Relaxed structures from a DFT study of interstitial H at the coherent twin boundary on (111) in BN (F-43m)

They can include metastable forms and reference structures, such as a clean host or a free molecule. Learned potentials proposed many of the starting structures, and made any amorphous part.

A guest at one site (B192HN192, charge +1), relaxed in r2SCAN:
385
Lattice="7.6573 -4.4209 0 0 8.8419 0 0 0 33.382" pbc="T T T"
N 7.47 -4.312 1.509
N 6.355 -2.168 1.55
N 5.055 4.424 1.55
N 3.836 -2.214 1.554
N 2.578 -0.014 1.557
N 5.109 0.013 1.553
N 7.655 0.015 1.554
N 1.262 2.211 1.552
N 3.816 2.206 1.554
N 6.374 2.224 1.552
N 2.544 4.412 1.553
N 1.302 6.618 1.557
B 5.097 -2.942 2.078
B 7.603 -2.865 2.068
B 3.886 -0.745 2.084
B 6.377 -0.713 2.077
B 2.545 1.481 2.087
B 5.097 1.478 2.078
B 7.648 1.478 2.087
B 1.269 3.69 2.078
B 3.807 3.677 2.077
B 6.284 3.691 2.068
B 2.589 5.851 2.084
B 1.625 -0.937 2.172
H 0.418 -0.241 2.228
N 5.112 -2.95 3.638
N 1.313 -0.757 3.635
N 3.85 -0.744 3.644
N 6.388 -0.734 3.64
N 0 1.474 3.629
N 2.557 1.472 3.637
N 5.108 1.473 3.638
N 1.28 3.684 3.638
N 3.831 3.678 3.64
N 6.381 3.685 3.629
N 0.005 5.893 3.637
N 2.57 5.881 3.644
B 6.383 -3.684 4.166
B 2.605 -1.503 4.197
B 5.124 -1.478 4.173
B 3.84 0.737 4.17
B 6.383 0.734 4.169
B 1.292 0.751 4.163
B 2.557 2.949 4.169
B 5.105 2.942 4.169
B 7.653 2.928 4.163
B 0.006 2.952 4.169
B 1.283 5.15 4.17
B 3.843 5.145 4.173
N 6.389 -3.687 5.718
N 2.567 -1.481 5.726
N 5.116 -1.478 5.723
N 1.283 0.732 5.71
N 3.836 0.734 5.72
N 6.388 0.735 5.72
N 0.007 2.945 5.72
N 2.558 2.944 5.72
N 5.112 2.944 5.72
N 1.283 5.155 5.72
N 3.839 5.152 5.723
N 0.009 7.366 5.71
B 0.006 -0.002 6.244
B 2.562 -0.001 6.249
B 1.283 2.209 6.248
B 3.835 2.208 6.25
B 6.386 2.207 6.248
B 0.006 4.418 6.25
B 1.283 6.625 6.249
B 3.844 -2.218 6.256
B 6.39 -2.214 6.251
B 5.113 -0.003 6.251
B 2.56 4.417 6.251
B 5.113 4.416 6.251
N 3.837 -2.214 7.803
N 6.389 -2.214 7.801
N 0.008 -0.003 7.796
N 2.559 -0.003 7.798
N 5.112 -0.003 7.801
N 1.283 2.207 7.798
N 3.835 2.208 7.8
N 6.389 2.208 7.798
N 0.007 4.418 7.8
N 2.559 4.418 7.801
N 5.113 4.418 7.801
N 1.283 6.629 7.798
B 5.113 -2.951 8.335
B 1.282 -0.739 8.331
B 3.836 -0.739 8.334
B 6.388 -0.74 8.334
B 0.007 1.47 8.332
B 2.559 1.471 8.333
B 5.112 1.471 8.333
B 1.283 3.681 8.333
B 3.836 3.681 8.334
B 6.388 3.681 8.332
B 0.006 5.892 8.333
B 2.559 5.891 8.334
N 5.111 -2.95 9.899
N 1.282 -0.739 9.897
N 3.834 -0.739 9.898
N 6.387 -0.739 9.898
N 0.006 1.471 9.898
N 2.558 1.471 9.897
N 5.111 1.472 9.898
N 1.282 3.681 9.898
N 3.835 3.682 9.898
N 6.387 3.682 9.898
N 0.006 5.892 9.897
N 2.558 5.892 9.898
B 3.834 -2.213 10.428
B 6.387 -2.213 10.428
B 0.006 -0.002 10.428
B 2.558 -0.002 10.428
B 5.111 -0.002 10.428
B 1.282 2.208 10.428
B 3.834 2.208 10.428
B 6.387 2.208 10.428
B 0.006 4.419 10.428
B 2.558 4.419 10.428
B 5.111 4.419 10.428
B 1.282 6.629 10.428
N 3.833 -2.212 11.982
N 6.386 -2.212 11.982
N 0.005 -0.002 11.981
N 2.557 -0.002 11.981
N 5.11 -0.002 11.982
N 1.281 2.209 11.982
N 3.833 2.209 11.982
N 6.386 2.209 11.982
N 0.005 4.419 11.982
N 2.557 4.419 11.982
N 5.11 4.419 11.982
N 1.281 6.63 11.981
B 6.386 -3.686 12.507
B 2.557 -1.475 12.507
B 5.109 -1.475 12.507
B 1.281 0.735 12.507
B 3.833 0.735 12.507
B 6.386 0.735 12.507
B 0.005 2.946 12.507
B 2.557 2.946 12.507
B 5.109 2.946 12.507
B 1.281 5.156 12.507
B 3.833 5.156 12.507
B 0.004 7.367 12.507
N 6.385 -3.685 14.064
N 2.556 -1.475 14.064
N 5.108 -1.475 14.064
N 1.28 0.736 14.064
N 3.832 0.736 14.064
N 6.385 0.736 14.064
N 0.004 2.946 14.064
N 2.556 2.946 14.064
N 5.108 2.946 14.064
N 1.28 5.157 14.064
N 3.832 5.157 14.064
N 0.004 7.367 14.064
B 5.108 -2.948 14.588
B 1.28 -0.738 14.588
B 3.832 -0.738 14.588
B 6.384 -0.738 14.588
B 0.003 1.473 14.588
B 2.556 1.473 14.588
B 5.108 1.473 14.588
B 1.28 3.683 14.588
B 3.832 3.683 14.588
B 6.384 3.683 14.588
B 0.003 5.894 14.588
B 2.556 5.894 14.588
N 5.107 -2.948 16.147
N 1.279 -0.737 16.147
N 3.831 -0.737 16.147
N 6.383 -0.737 16.147
N 0.002 1.473 16.147
N 2.555 1.473 16.147
N 5.107 1.473 16.147
N 1.279 3.684 16.147
N 3.831 3.684 16.147
N 6.383 3.684 16.147
N 0.002 5.894 16.147
N 2.555 5.894 16.147
B 3.831 -2.211 16.669
B 6.383 -2.211 16.669
B 0.002 0 16.669
B 2.555 0 16.669
B 5.107 0 16.669
B 1.278 2.21 16.669
B 3.831 2.21 16.669
B 6.383 2.21 16.669
B 0.002 4.421 16.669
B 2.555 4.421 16.669
B 5.107 4.421 16.669
B 1.278 6.631 16.669
N 3.83 -2.21 18.23
N 6.382 -2.21 18.23
N 0.001 0 18.23
N 2.554 0 18.23
N 5.106 0 18.23
N 1.277 2.211 18.23
N 3.83 2.211 18.23
N 6.382 2.211 18.23
N 0.001 4.421 18.23
N 2.554 4.421 18.23
N 5.106 4.421 18.23
N 1.277 6.632 18.23
B 6.382 -3.684 18.751
B 2.553 -1.473 18.751
B 5.106 -1.473 18.751
B 1.277 0.737 18.751
B 3.83 0.737 18.751
B 6.382 0.737 18.751
B 0.001 2.948 18.751
B 2.553 2.948 18.751
B 5.106 2.948 18.751
B 1.277 5.158 18.751
B 3.83 5.158 18.751
B 0.001 7.369 18.751
N 6.381 -3.683 20.314
N 2.552 -1.473 20.314
N 5.105 -1.473 20.314
N 1.276 0.738 20.314
N 3.829 0.738 20.314
N 6.381 0.738 20.314
N 0 2.948 20.314
N 2.552 2.948 20.314
N 5.105 2.948 20.314
N 1.276 5.159 20.314
N 3.829 5.159 20.314
N 0 7.369 20.314
B 5.105 -2.946 20.833
B 1.276 -0.736 20.833
B 3.828 -0.736 20.833
B 6.381 -0.736 20.833
B 0 1.475 20.833
B 2.552 1.475 20.833
B 5.105 1.475 20.833
B 1.276 3.685 20.833
B 3.828 3.685 20.833
B 6.381 3.685 20.833
B 0 5.896 20.833
B 2.552 5.896 20.833
N 5.104 -2.946 22.399
N 7.656 -2.946 22.399
N 1.275 -0.735 22.399
N 3.828 -0.735 22.399
N 6.38 -0.735 22.399
N 2.551 1.475 22.399
N 5.104 1.475 22.399
N 7.656 1.475 22.399
N 1.275 3.686 22.399
N 3.828 3.686 22.399
N 6.38 3.686 22.399
N 2.551 5.896 22.399
B 7.656 -4.419 22.915
B 3.827 -2.209 22.915
B 6.38 -2.209 22.915
B 2.551 0.002 22.915
B 5.103 0.002 22.915
B 7.656 0.002 22.915
B 1.275 2.212 22.915
B 3.827 2.212 22.915
B 6.38 2.212 22.915
B 2.551 4.423 22.915
B 5.103 4.423 22.915
B 1.275 6.633 22.915
N 7.655 -4.418 24.483
N 3.826 -2.208 24.483
N 6.379 -2.208 24.483
N 2.55 0.002 24.483
N 5.103 0.002 24.483
N 7.655 0.002 24.483
N 1.274 2.213 24.483
N 3.826 2.213 24.483
N 6.379 2.213 24.483
N 2.55 4.423 24.483
N 5.103 4.423 24.483
N 1.274 6.634 24.483
B 6.378 -3.682 25.003
B 2.55 -1.471 25.002
B 5.102 -1.471 25.002
B 7.655 -1.471 25.003
B 1.274 0.739 25.002
B 3.826 0.739 25.002
B 6.379 0.739 25.002
B 2.55 2.95 25.002
B 5.102 2.95 25.003
B 7.655 2.95 25.002
B 1.274 5.16 25.002
B 3.826 5.16 25.002
N 6.378 -3.681 26.586
N 2.549 -1.47 26.585
N 5.101 -1.47 26.586
N 7.654 -1.47 26.586
N 1.273 0.74 26.586
N 3.825 0.74 26.586
N 6.378 0.74 26.586
N 2.549 2.95 26.586
N 5.101 2.95 26.586
N 7.654 2.951 26.586
N 1.273 5.161 26.586
N 3.825 5.161 26.586
B 7.653 -4.418 27.102
B 3.825 -2.207 27.101
B 6.377 -2.207 27.102
B 2.548 0.003 27.101
B 5.101 0.003 27.101
B 7.654 0.003 27.102
B 1.272 2.214 27.102
B 3.825 2.214 27.102
B 6.377 2.214 27.102
B 2.549 4.424 27.101
B 5.101 4.424 27.102
B 1.272 6.635 27.101
N 7.653 -4.417 28.674
N 3.824 -2.207 28.672
N 6.377 -2.207 28.674
N 2.547 0.004 28.673
N 5.1 0.004 28.673
N 7.653 0.004 28.674
N 1.271 2.214 28.674
N 3.824 2.214 28.674
N 6.376 2.214 28.674
N 2.548 4.425 28.673
N 5.1 4.424 28.674
N 1.271 6.635 28.673
B 5.099 -2.943 29.184
B 7.653 -2.943 29.186
B 1.271 -0.733 29.184
B 3.824 -0.733 29.184
B 6.376 -0.732 29.186
B 2.547 1.477 29.186
B 5.1 1.477 29.186
B 7.652 1.478 29.186
B 1.271 3.688 29.186
B 3.824 3.688 29.186
B 6.376 3.688 29.186
B 2.547 5.898 29.184
N 5.098 -2.942 30.758
N 7.652 -2.943 30.762
N 1.271 -0.733 30.761
N 3.823 -0.732 30.758
N 6.376 -0.732 30.76
N 2.546 1.477 30.762
N 5.099 1.478 30.761
N 7.652 1.479 30.762
N 1.271 3.689 30.761
N 3.822 3.688 30.76
N 6.375 3.688 30.762
N 2.546 5.899 30.758
B 6.371 -3.677 31.268
B 2.549 -1.471 31.265
B 5.099 -1.468 31.269
B 7.652 -1.468 31.273
B 1.271 0.741 31.27
B 3.823 0.741 31.271
B 6.375 0.742 31.273
B 2.546 2.951 31.273
B 5.098 2.951 31.273
B 7.652 2.952 31.27
B 1.271 5.162 31.271
B 3.821 5.162 31.269
N 6.367 -3.675 32.842
N 2.551 -1.472 32.845
N 5.097 -1.466 32.844
N 7.651 -1.466 32.849
N 3.821 0.739 32.849
N 6.375 0.744 32.849
N 2.544 2.95 32.849
N 5.096 2.951 32.849
N 1.271 5.165 32.849
N 3.819 5.162 32.844
N 1.27 0.737 32.857
N 7.655 2.954 32.857
B 7.643 -4.412 33.334
B 2.553 -0.006 33.349
B 1.282 6.636 33.349
B 3.829 -2.21 33.356
B 6.37 -2.193 33.356
B 5.101 0.007 33.359
B 7.651 0.009 33.363
B 1.269 2.217 33.364
B 3.819 2.213 33.363
B 6.372 2.215 33.364
B 2.545 4.422 33.359
B 5.085 4.424 33.356

A guest at one site (B192HN192, charge +1), relaxed in r2SCAN:
385
Lattice="7.6573 -4.4209 0 0 8.8419 0 0 0 33.382" pbc="T T T"
H 0.389 0.225 0.873
N 3.833 -2.212 1.556
N 6.388 -2.215 1.564
N 2.547 -0.002 1.564
N 5.106 0.001 1.556
N 1.271 2.208 1.564
N 3.827 2.21 1.556
N 6.386 2.219 1.551
N 0 4.426 1.556
N 2.554 4.423 1.556
N 5.114 4.421 1.551
N 1.275 6.641 1.564
N 0.027 0.016 1.781
B 5.108 -2.946 2.088
B 3.837 -0.739 2.089
B 6.383 -0.73 2.089
B 2.555 1.476 2.092
B 5.103 1.474 2.085
B 1.278 3.693 2.089
B 3.828 3.683 2.085
B 6.361 3.673 2.108
B 0.002 5.898 2.088
B 2.559 5.894 2.089
B 1.319 -0.76 2.172
B 0.001 1.523 2.172
N 5.11 -2.946 3.644
N 3.835 -0.736 3.645
N 6.385 -0.731 3.646
N 2.555 1.476 3.647
N 5.108 1.477 3.641
N 1.28 3.69 3.645
N 3.833 3.686 3.641
N 0.003 5.899 3.644
N 2.559 5.896 3.646
N 1.301 -0.746 3.69
N 0.004 1.5 3.69
N 6.381 3.685 3.657
B 6.379 -3.677 4.19
B 2.57 -1.478 4.195
B 5.111 -1.47 4.175
B 1.289 0.745 4.198
B 3.834 0.739 4.174
B 6.383 0.741 4.174
B 5.104 2.948 4.179
B 0.004 2.966 4.195
B 2.556 2.952 4.174
B 1.282 5.162 4.175
B 3.833 5.158 4.174
B 0.005 7.364 4.19
N 6.383 -3.681 5.735
N 2.564 -1.475 5.739
N 5.111 -1.471 5.728
N 1.283 0.741 5.739
N 3.833 0.739 5.727
N 6.384 0.741 5.727
N 5.107 2.949 5.73
N 0.004 2.959 5.739
N 2.556 2.951 5.727
N 1.281 5.162 5.728
N 3.834 5.159 5.727
N 0.003 7.37 5.735
B 3.836 -2.21 6.261
B 6.385 -2.205 6.261
B 0.004 0.003 6.262
B 2.56 0.002 6.262
B 5.109 0.003 6.256
B 1.281 2.217 6.262
B 3.832 2.213 6.256
B 6.383 2.212 6.259
B 0.004 4.428 6.261
B 2.557 4.424 6.256
B 5.107 4.423 6.259
B 1.282 6.633 6.261
N 3.835 -2.209 7.811
N 6.385 -2.207 7.811
N 0.004 0.003 7.811
N 2.558 0.003 7.811
N 5.109 0.003 7.808
N 1.28 2.215 7.811
N 3.832 2.213 7.809
N 6.384 2.213 7.81
N 0.004 4.426 7.811
N 2.556 4.424 7.808
N 5.108 4.423 7.81
N 1.28 6.634 7.811
B 5.109 -2.945 8.342
B 1.28 -0.734 8.341
B 3.833 -0.735 8.341
B 6.385 -0.733 8.341
B 0.004 1.477 8.341
B 2.556 1.477 8.341
B 5.108 1.476 8.34
B 1.28 3.688 8.341
B 3.832 3.686 8.34
B 6.384 3.686 8.341
B 0.003 5.898 8.342
B 2.557 5.897 8.341
N 5.108 -2.945 9.907
N 1.279 -0.735 9.906
N 3.832 -0.735 9.906
N 6.384 -0.734 9.906
N 0.003 1.476 9.906
N 2.555 1.476 9.906
N 5.107 1.476 9.906
N 1.279 3.687 9.906
N 3.831 3.686 9.906
N 6.384 3.686 9.906
N 0.003 5.897 9.907
N 2.555 5.897 9.906
B 3.832 -2.209 10.434
B 6.384 -2.208 10.434
B 0.003 0.002 10.434
B 2.555 0.002 10.434
B 5.108 0.002 10.434
B 1.279 2.213 10.434
B 3.831 2.213 10.434
B 6.383 2.213 10.434
B 0.003 4.423 10.434
B 2.555 4.423 10.434
B 5.107 4.423 10.434
B 1.279 6.634 10.434
N 3.831 -2.209 11.988
N 6.383 -2.209 11.988
N 0.002 0.002 11.988
N 2.554 0.002 11.988
N 5.107 0.002 11.988
N 1.278 2.212 11.988
N 3.831 2.212 11.988
N 6.383 2.212 11.988
N 0.002 4.423 11.988
N 2.554 4.423 11.988
N 5.107 4.423 11.988
N 1.278 6.633 11.988
B 6.383 -3.682 12.511
B 2.554 -1.472 12.511
B 5.107 -1.472 12.511
B 1.278 0.738 12.511
B 3.83 0.738 12.511
B 6.383 0.738 12.511
B 0.002 2.949 12.511
B 2.554 2.949 12.511
B 5.107 2.949 12.511
B 1.278 5.159 12.511
B 3.83 5.159 12.511
B 0.002 7.37 12.511
N 6.382 -3.683 14.068
N 2.553 -1.472 14.069
N 5.106 -1.472 14.069
N 1.277 0.738 14.068
N 3.83 0.738 14.069
N 6.382 0.738 14.069
N 0.001 2.949 14.069
N 2.553 2.949 14.069
N 5.106 2.949 14.069
N 1.277 5.159 14.069
N 3.83 5.159 14.069
N 0.001 7.369 14.068
B 5.106 -2.946 14.59
B 1.277 -0.736 14.59
B 3.829 -0.736 14.59
B 6.382 -0.736 14.59
B 0.001 1.475 14.59
B 2.553 1.475 14.59
B 5.106 1.475 14.59
B 1.277 3.685 14.59
B 3.829 3.685 14.59
B 6.382 3.685 14.59
B 0.001 5.896 14.59
B 2.553 5.896 14.59
N 5.105 -2.947 16.149
N 1.276 -0.736 16.149
N 3.829 -0.736 16.149
N 6.381 -0.736 16.149
N 0 1.474 16.149
N 2.553 1.474 16.149
N 5.105 1.474 16.149
N 1.276 3.685 16.149
N 3.829 3.685 16.149
N 6.381 3.685 16.149
N 0 5.895 16.149
N 2.553 5.895 16.149
B 3.829 -2.21 16.669
B 6.381 -2.21 16.669
B 0 0.001 16.669
B 2.552 0.001 16.669
B 5.105 0.001 16.669
B 1.276 2.211 16.669
B 3.829 2.211 16.669
B 6.381 2.211 16.669
B 0 4.422 16.669
B 2.552 4.422 16.669
B 5.105 4.422 16.669
B 1.276 6.632 16.669
N 7.657 -4.421 18.231
N 3.828 -2.21 18.231
N 6.38 -2.21 18.231
N 2.552 0 18.231
N 5.104 0 18.231
N 7.657 0 18.231
N 1.275 2.211 18.231
N 3.828 2.211 18.231
N 6.38 2.211 18.231
N 2.552 4.421 18.231
N 5.104 4.421 18.231
N 1.275 6.632 18.231
B 6.38 -3.684 18.748
B 2.551 -1.474 18.748
B 5.104 -1.474 18.748
B 7.656 -1.474 18.748
B 1.275 0.737 18.748
B 3.828 0.737 18.748
B 6.38 0.737 18.748
B 2.551 2.947 18.748
B 5.104 2.947 18.748
B 7.656 2.947 18.748
B 1.275 5.158 18.748
B 3.828 5.158 18.748
N 5.103 -1.474 20.313
N 7.656 -1.474 20.313
N 1.275 0.736 20.313
N 3.827 0.736 20.313
N 6.379 0.736 20.313
N 2.551 2.947 20.313
N 5.103 2.947 20.313
N 7.656 2.947 20.313
N 1.275 5.157 20.313
N 3.827 5.157 20.313
N 6.379 5.157 20.313
N 2.551 7.368 20.313
B 7.655 -2.948 20.829
B 3.827 -0.737 20.828
B 6.379 -0.737 20.828
B 2.551 1.473 20.828
B 5.103 1.473 20.828
B 7.655 1.473 20.829
B 1.274 3.684 20.828
B 3.827 3.684 20.828
B 6.379 3.684 20.829
B 2.551 5.894 20.828
B 5.103 5.894 20.829
B 1.274 8.105 20.829
N 7.655 -2.948 22.395
N 3.826 -0.738 22.395
N 6.378 -0.738 22.395
N 2.55 1.473 22.395
N 5.102 1.473 22.395
N 7.655 1.473 22.395
N 1.274 3.683 22.395
N 3.826 3.683 22.395
N 6.378 3.683 22.395
N 2.55 5.894 22.395
N 5.102 5.894 22.395
N 1.274 8.104 22.395
B 6.378 -2.211 22.909
B 2.55 -0.001 22.909
B 5.102 -0.001 22.909
B 7.654 -0.001 22.909
B 1.273 2.21 22.909
B 3.826 2.209 22.909
B 6.378 2.209 22.909
B 2.55 4.42 22.909
B 5.102 4.42 22.909
B 7.654 4.42 22.909
B 1.273 6.63 22.909
B 3.826 6.63 22.909
N 6.377 -2.212 24.478
N 2.549 -0.001 24.478
N 5.101 -0.001 24.478
N 7.654 -0.002 24.478
N 1.273 2.209 24.478
N 3.825 2.209 24.478
N 6.377 2.209 24.478
N 2.549 4.42 24.478
N 5.101 4.42 24.478
N 7.654 4.42 24.478
N 1.273 6.63 24.478
N 3.825 6.63 24.478
B 5.101 -1.475 24.995
B 7.654 -1.475 24.994
B 1.273 0.736 24.994
B 3.825 0.735 24.995
B 6.377 0.735 24.995
B 2.549 2.946 24.995
B 5.101 2.946 24.994
B 7.654 2.945 24.994
B 1.273 5.156 24.995
B 3.824 5.156 24.995
B 6.377 5.156 24.994
B 2.549 7.367 24.994
N 5.1 -1.475 26.579
N 7.653 -1.476 26.578
N 1.272 0.735 26.578
N 3.825 0.735 26.579
N 6.377 0.734 26.579
N 2.549 2.946 26.579
N 5.1 2.945 26.578
N 7.653 2.945 26.578
N 1.272 5.155 26.579
N 3.823 5.156 26.579
N 6.376 5.156 26.578
N 2.548 7.366 26.578
B 6.375 -2.211 27.091
B 2.549 -0.002 27.091
B 5.1 -0.002 27.094
B 7.653 -0.003 27.092
B 1.273 2.21 27.091
B 3.825 2.209 27.093
B 6.376 2.207 27.091
B 2.548 4.419 27.094
B 5.099 4.419 27.091
B 7.653 4.419 27.089
B 1.272 6.628 27.091
B 3.823 6.63 27.092
N 6.374 -2.211 28.663
N 2.549 -0.002 28.664
N 5.1 -0.003 28.669
N 7.652 -0.005 28.666
N 1.272 2.21 28.664
N 3.825 2.209 28.667
N 6.375 2.206 28.663
N 2.547 4.419 28.669
N 5.097 4.419 28.663
N 7.652 4.418 28.66
N 1.271 6.627 28.663
N 3.822 6.63 28.666
B 7.651 -2.945 29.163
B 3.825 -0.739 29.18
B 6.375 -0.739 29.18
B 2.551 1.473 29.171
B 5.099 1.47 29.18
B 7.652 1.466 29.17
B 1.272 3.683 29.18
B 3.822 3.682 29.18
B 6.372 3.679 29.163
B 2.547 5.891 29.18
B 5.095 5.895 29.17
B 1.274 8.1 29.163
N 7.65 -2.946 30.736
N 2.55 1.473 30.749
N 7.651 1.464 30.746
N 6.371 3.679 30.735
N 5.093 5.895 30.746
N 1.273 8.099 30.736
N 3.824 -0.74 30.759
N 6.376 -0.739 30.758
N 5.097 1.47 30.758
N 1.27 3.683 30.759
N 3.821 3.681 30.758
N 2.547 5.892 30.758
B 1.283 0.741 31.21
B 7.651 2.923 31.212
B 6.356 5.165 31.212
B 5.101 -1.474 31.275
B 7.652 -1.468 31.27
B 3.824 0.731 31.275
B 6.372 0.733 31.274
B 2.545 2.947 31.275
B 5.091 2.94 31.269
B 1.274 5.156 31.275
B 3.82 5.153 31.274
B 2.554 7.362 31.27
N 7.653 -1.472 32.847
N 1.26 0.728 32.812
N 6.376 0.74 32.848
N 5.095 2.942 32.844
N 7.647 2.942 32.813
N 3.828 5.153 32.848
N 6.371 5.152 32.813
N 2.551 7.364 32.847
N 5.108 -1.481 32.851
N 3.817 0.731 32.85
N 2.54 2.941 32.85
B 7.618 4.399 32.946
N 1.271 5.165 32.851
B 6.389 -2.201 33.375
B 2.558 -0.02 33.373
B 5.102 -0.003 33.376
B 7.653 0.008 33.376
B 1.261 2.226 33.373
B 3.817 2.204 33.376
B 6.359 2.207 33.368
B 2.548 4.421 33.376
B 5.09 4.405 33.368
B 1.288 6.634 33.375
B 3.833 6.625 33.376
